Relaxed point defects in Ag3Sn (Pmmn)

Each is one defect in a periodic cell, named by the atoms that it adds and removes. Nearby atoms may have rearranged, and its site needn't be the most stable one. Unless it was free, the lattice is the bulk crystal's, which may come from another functional.

One interstitial H atom (Ag24HSn8), relaxed in r2SCAN with the lattice free:
33
Lattice="4.7763 6.1328 5.2091 4.7763 -6.1328 5.2091 4.7725 -6.1328 -5.2057" pbc="T T T"
Ag 5.932 -6.137 -1.728
Ag 5.932 -3.061 -1.728
Ag 8.325 -7.717 -0.922
Sn 8.324 -4.599 -0.908
Ag 3.541 -1.526 -0.92
Ag 8.325 -1.48 -0.922
Ag 5.955 -4.599 0.894
Sn 5.923 -1.501 0.875
Ag 8.318 -6.227 1.635
Ag 8.318 -2.97 1.635
Ag 3.554 -3.094 1.718
Ag 8.336 -9.205 1.75
Ag 3.562 -0.114 1.808
Ag 8.336 0.008 1.75
Ag 5.946 -6.135 3.434
Ag 5.946 -3.062 3.434
Ag 10.713 -6.136 3.451
Ag 10.713 -3.061 3.451
Ag 5.943 0.015 3.456
Ag 5.943 3.054 3.456
Sn 8.341 -4.599 4.025
Sn 13.123 -4.599 4.273
Ag 8.318 -1.538 4.289
Sn 8.329 1.534 4.305
H 7.936 -4.599 6.013
Ag 5.906 -4.599 6.136
Ag 10.75 -4.599 6.098
Sn 10.699 -1.563 6.084
Sn 5.951 -1.536 6.089
Ag 5.922 1.534 6.107
Sn 5.951 4.604 6.089
Ag 8.33 0.03 6.927
Ag 8.339 -2.951 7.017

One interstitial O atom (Ag48OSn16), relaxed in r2SCAN with the lattice free:
65
Lattice="-9.6175 -6.0699 0.0131 -19.235 0 0.0262 9.6313 12.1398 -10.4649" pbc="T T T"
Sn -8.368 10.607 -9.572
Sn -3.61 10.619 -9.556
Sn 1.25 10.638 -9.585
Sn 6.007 10.626 -9.569
Ag -13.215 7.588 -9.534
Ag -8.38 7.588 -9.54
Ag -3.566 7.588 -9.524
Ag 1.209 7.588 -9.535
Ag -1.168 5.968 -8.756
Ag -1.168 9.207 -8.756
Ag -15.621 6.075 -8.675
Ag -10.804 6.114 -8.714
Ag -5.977 6.086 -8.68
Ag -10.804 9.061 -8.714
Ag -5.977 9.089 -8.68
Ag 3.614 9.1 -8.701
Ag -18.028 3.03 -6.984
Ag -3.583 3.036 -7
Ag -8.397 3.056 -6.971
Ag 1.22 6.049 -6.984
Ag -13.201 6.07 -6.987
Ag -8.41 6.075 -6.997
Ag -13.206 3.043 -6.933
Ag -3.588 6.063 -6.946
Sn -10.835 1.518 -6.433
Ag -1.182 4.541 -6.151
Sn -20.421 1.518 -6.098
Sn -15.63 1.518 -6.1
Sn -5.977 1.518 -6.141
Ag -15.615 4.548 -6.132
Ag -10.8 4.565 -6.138
Ag -5.998 4.557 -6.145
O -10.476 1.518 -4.461
Sn -3.613 4.549 -4.353
Sn 1.215 4.535 -4.357
Ag -18.002 1.518 -4.316
Ag -13.296 1.518 -4.264
Ag -8.179 1.518 -4.293
Ag -3.626 1.518 -4.342
Sn -13.23 4.557 -4.34
Sn -8.402 4.57 -4.344
Ag -1.198 2.947 -3.474
Ag -15.648 -0.011 -3.438
Ag -5.964 -0.041 -3.444
Ag -20.433 0.088 -3.448
Ag -15.648 3.046 -3.438
Ag -5.964 3.077 -3.444
Ag -10.858 -0.329 -3.28
Ag -10.858 3.365 -3.28
Ag -8.418 -3.036 -1.758
Ag -3.593 0.005 -1.762
Ag -22.865 -3.038 -1.711
Ag -18.013 -3.031 -1.734
Ag -13.211 -3.04 -1.749
Ag -18.036 0.001 -1.745
Ag -13.248 0.003 -1.724
Ag -8.395 -0.004 -1.747
Sn -25.253 -4.552 -0.856
Sn -20.426 -4.552 -0.898
Sn -15.618 -4.552 -0.882
Ag -15.619 -1.518 -0.874
Ag -6.001 -1.516 -0.887
Sn -10.816 -4.552 -0.835
Ag -10.819 -1.553 -0.828
Ag -20.436 -1.481 -0.815

One interstitial F atom (Ag48FSn16), relaxed in r2SCAN with the lattice free:
65
Lattice="-9.5978 -6.0813 0.0022 -19.1956 0 0.0045 9.6 12.1626 -10.4982" pbc="T T T"
Ag -13.202 7.602 -9.592
Ag -8.368 7.602 -9.594
Ag -3.555 7.602 -9.573
Ag 1.183 7.602 -9.579
Sn -8.347 10.623 -9.606
Sn 5.973 10.626 -9.606
Sn -3.624 10.659 -9.604
Sn 1.251 10.662 -9.608
Ag -1.184 5.94 -8.839
Ag -1.184 9.263 -8.839
Ag -15.608 6.095 -8.719
Ag -10.786 6.135 -8.748
Ag -5.963 6.097 -8.72
Ag -10.786 9.069 -8.748
Ag -5.963 9.106 -8.72
Ag 3.588 9.109 -8.724
Ag -17.997 3.042 -7.026
Ag -8.389 3.047 -6.991
Ag -3.576 3.043 -7.029
Ag -13.187 3.05 -6.985
Ag -13.174 6.08 -7.026
Ag -8.399 6.08 -7.029
Ag -3.589 6.072 -6.988
Ag 1.209 6.075 -6.993
Sn -1.2 7.602 -6.618
Sn -20.385 1.521 -6.157
Sn -15.614 1.521 -6.165
Sn -5.96 1.521 -6.175
Ag -10.785 4.545 -6.161
Ag -15.587 4.561 -6.172
Ag -5.99 4.561 -6.174
Ag -1.187 4.577 -6.164
F -10.7 1.521 -4.504
Ag -17.958 1.521 -4.362
Ag -3.623 1.521 -4.362
Sn -13.195 4.543 -4.377
Sn -8.383 4.544 -4.375
Sn -3.597 4.58 -4.38
Sn 1.214 4.579 -4.377
Ag -13.379 1.521 -4.312
Ag -8.146 1.521 -4.306
Ag -15.647 -0.029 -3.458
Ag -5.922 -0.047 -3.451
Ag -20.387 0.115 -3.514
Ag -1.191 2.926 -3.518
Ag -15.647 3.07 -3.458
Ag -5.922 3.088 -3.451
Ag -10.802 -0.409 -3.246
Ag -10.802 3.45 -3.246
Ag -22.82 -3.053 -1.764
Ag -17.959 -3.049 -1.767
Ag -13.161 -3.037 -1.768
Ag -8.413 -3.038 -1.774
Ag -18.011 -0.002 -1.772
Ag -13.222 0.013 -1.766
Ag -8.361 0.009 -1.769
Ag -3.563 -0.003 -1.77
Sn -25.204 -4.561 -0.89
Sn -20.384 -4.561 -0.939
Sn -15.568 -4.561 -0.896
Sn -10.788 -4.561 -0.868
Ag -15.587 -1.518 -0.89
Ag -5.989 -1.522 -0.892
Ag -10.787 -1.551 -0.8
Ag -20.385 -1.49 -0.798

One interstitial B atom (Ag48BSn16), relaxed in r2SCAN with the lattice free:
65
Lattice="9.5766 -6.0225 0.0236 -19.1515 0.0023 -0.0049 -9.5781 0.0378 -10.5684" pbc="T T T"
Ag -17.963 -4.498 -9.657
Sn -22.76 -1.477 -9.678
Sn -17.959 -1.481 -9.719
Sn -13.168 -1.483 -9.694
Sn -8.373 -1.482 -9.672
Ag -13.177 -4.486 -9.624
Ag -8.384 -4.482 -9.632
Ag -3.607 -4.502 -9.637
Ag -10.78 -5.986 -8.786
Ag -20.376 -2.985 -8.826
Ag -15.546 -2.982 -8.761
Ag -10.781 -2.967 -8.761
Ag -6.004 -2.987 -8.777
Ag -15.583 0.017 -8.809
Ag -10.768 0.019 -8.813
Ag -15.574 -5.982 -8.745
Ag -17.937 -2.97 -7.194
Ag -13.197 -5.983 -7.057
Ag -8.379 -5.967 -7.086
Ag -13.149 -2.988 -7.054
Ag -8.388 -2.974 -7.07
Ag -3.642 -2.985 -7.091
Ag -13.239 -0.033 -7.116
Ag -8.394 0.022 -7.07
Ag -20.414 -1.395 -6.284
Sn -1.348 -4.574 -6.236
Sn -10.776 -4.48 -6.167
Sn -6.004 -4.495 -6.163
Ag -15.558 -1.482 -6.203
Ag -10.758 -1.486 -6.176
Ag -6.017 -1.468 -6.206
Sn -15.544 -4.48 -6.129
B -0.004 -3.006 -5.269
Ag -8.402 -4.525 -4.368
Sn -13.155 -1.516 -4.381
Sn -8.383 -1.531 -4.376
Sn -3.615 -1.53 -4.414
Ag 1.255 -4.616 -4.26
Ag -13.143 -4.543 -4.338
Ag -3.602 -4.528 -4.341
Sn -17.811 -1.437 -4.307
Ag -15.517 -3.025 -3.453
Ag -10.771 -3.037 -3.474
Ag -6.01 -3.023 -3.49
Ag -20.342 -0.01 -3.497
Ag -10.781 -0.044 -3.457
Ag -5.962 -0.027 -3.486
Ag -5.92 -5.977 -3.428
Ag -1.222 -3.041 -3.35
Ag -13.155 -3.024 -1.767
Ag -8.378 -3.044 -1.783
Ag -3.614 -3.028 -1.782
Ag -17.968 -0.007 -1.754
Ag -13.153 -0.006 -1.758
Ag -8.379 -0.024 -1.758
Ag -3.586 -0.029 -1.798
Ag 1.217 -3.026 -1.717
Sn -10.786 -4.528 -0.872
Sn -5.991 -4.528 -0.85
Sn 3.601 -4.534 -0.866
Ag -15.553 -1.509 -0.907
Ag -10.776 -1.528 -0.912
Ag -5.983 -1.524 -0.92
Ag -1.196 -1.512 -0.886
Sn -1.2 -4.53 -0.825

One interstitial He atom (Ag48HeSn16), relaxed in r2SCAN with the lattice free:
65
Lattice="-9.617 -6.09 0.0089 -19.2341 0 0.0177 9.6272 12.18 -10.4733" pbc="T T T"
Ag -13.196 7.613 -9.585
Ag -8.401 7.613 -9.558
Ag 1.196 7.613 -9.562
Sn -8.371 10.642 -9.595
Sn 6.015 10.644 -9.553
Sn 1.246 10.673 -9.604
Ag -3.562 7.613 -9.549
Sn -3.602 10.671 -9.544
Ag -1.177 6.027 -8.779
Ag -1.177 9.198 -8.779
Ag -15.599 6.118 -8.716
Ag -10.807 6.118 -8.71
Ag -5.977 6.076 -8.723
Ag -10.807 9.107 -8.71
Ag -5.977 9.149 -8.723
Ag 3.635 9.108 -8.733
Ag -3.579 3.045 -6.992
Ag -18.066 3.083 -7
Ag -8.346 3.069 -7.027
Ag -13.196 6.09 -6.983
Ag -8.449 6.052 -7.009
Ag -3.576 6.11 -6.954
Ag 1.271 6.066 -7.036
Ag -13.193 3.025 -6.945
Sn -10.706 1.523 -6.478
Sn -15.745 1.523 -6.285
Sn -20.421 1.523 -6.156
Ag -15.584 4.56 -6.156
Ag -5.967 4.575 -6.164
Sn -5.988 1.523 -6.137
Ag -10.812 4.511 -6.099
Ag -1.195 4.625 -6.108
Ag -13.788 1.523 -4.39
Ag -8.495 1.523 -4.351
Ag -3.606 1.523 -4.369
Sn -8.351 4.562 -4.399
Sn 1.266 4.573 -4.408
Ag -17.932 1.523 -4.31
Sn -13.2 4.536 -4.319
Sn -3.583 4.599 -4.328
He -11.595 1.523 -4.015
Ag -5.981 0.047 -3.498
Ag -20.415 0.121 -3.525
Ag -1.181 2.925 -3.543
Ag -5.981 2.998 -3.498
Ag -15.706 -0.157 -3.353
Ag -15.706 3.202 -3.353
Ag -10.639 -0.426 -3.242
Ag -10.639 3.471 -3.242
Ag -22.815 -3.053 -1.776
Ag -13.2 -3.047 -1.78
Ag -13.198 0.008 -1.784
Ag -3.583 0.002 -1.789
Ag -17.935 -3.07 -1.732
Ag -8.451 -3.031 -1.737
Ag -18.068 -0.014 -1.728
Ag -8.318 0.025 -1.741
Sn -25.235 -4.567 -0.907
Sn -20.417 -4.567 -0.93
Sn -15.578 -4.567 -0.872
Sn -10.818 -4.567 -0.93
Ag -15.582 -1.549 -0.853
Ag -5.965 -1.496 -0.862
Ag -10.842 -1.573 -0.765
Ag -20.459 -1.472 -0.756

One interstitial Zn atom (Ag48Sn16Zn), relaxed in r2SCAN with the lattice free:
65
Lattice="-9.589 -6.0927 -0.0376 -19.1781 0 -0.0752 9.5491 12.1854 -10.5203" pbc="T T T"
Sn 6.077 10.66 -9.802
Ag -13.185 7.624 -9.704
Ag -8.469 7.611 -9.665
Ag -3.596 7.604 -9.666
Sn -3.632 10.66 -9.676
Sn 1.174 10.66 -9.723
Ag 1.12 7.617 -9.627
Sn -8.163 10.66 -9.381
Ag -5.991 6.041 -8.87
Ag -10.805 6.065 -8.844
Ag -15.537 6.209 -8.814
Ag -5.948 9.019 -8.777
Ag -10.814 9.095 -8.752
Ag -1.216 9.162 -8.807
Ag 3.598 9.186 -8.832
Ag -1.225 6.132 -8.714
Ag -17.997 2.97 -7.076
Ag -13.193 3.024 -7.15
Ag -8.411 3.079 -7.138
Ag -3.631 3.083 -7.131
Ag -13.193 6.111 -7.15
Ag -8.411 6.056 -7.138
Ag -3.631 6.052 -7.131
Ag 1.181 6.165 -7
Ag -15.645 4.567 -6.351
Sn -20.406 1.522 -6.304
Sn -15.59 1.465 -6.255
Sn -10.817 1.52 -6.267
Ag -10.816 4.568 -6.261
Ag -6.02 4.568 -6.264
Sn -6.001 1.577 -6.217
Ag -1.205 4.568 -6.201
Sn -13.28 4.568 -4.57
Ag -17.975 1.545 -4.5
Ag -13.213 1.468 -4.516
Ag -8.386 1.497 -4.462
Ag -3.624 1.574 -4.479
Sn -8.396 4.568 -4.458
Sn -3.617 4.568 -4.458
Sn 1.16 4.568 -4.391
Ag -20.367 0.154 -3.74
Ag -10.778 2.888 -3.703
Ag -15.566 0.002 -3.566
Ag -6.063 -0.009 -3.61
Ag -15.652 3.052 -3.648
Ag -10.811 -0.035 -3.532
Ag -5.977 3.04 -3.528
Ag -1.222 3.078 -3.494
Zn -21.573 -1.525 -2.207
Ag -18.004 -3.114 -2.001
Ag -18.004 0.063 -2.001
Ag -23.067 -3.491 -1.941
Ag -3.889 0.441 -1.866
Ag -8.393 -3.031 -1.836
Ag -13.195 -2.914 -1.822
Ag -13.195 -0.136 -1.822
Ag -8.393 -0.019 -1.836
Sn -10.826 -4.62 -0.964
Sn -20.415 -4.523 -1.002
Ag -15.695 -1.525 -0.997
Ag -5.931 -1.525 -1.014
Sn -25.319 -4.664 -0.935
Sn -15.73 -4.479 -0.898
Ag -10.758 -1.525 -0.95
Ag -19.789 -1.525 -0.529
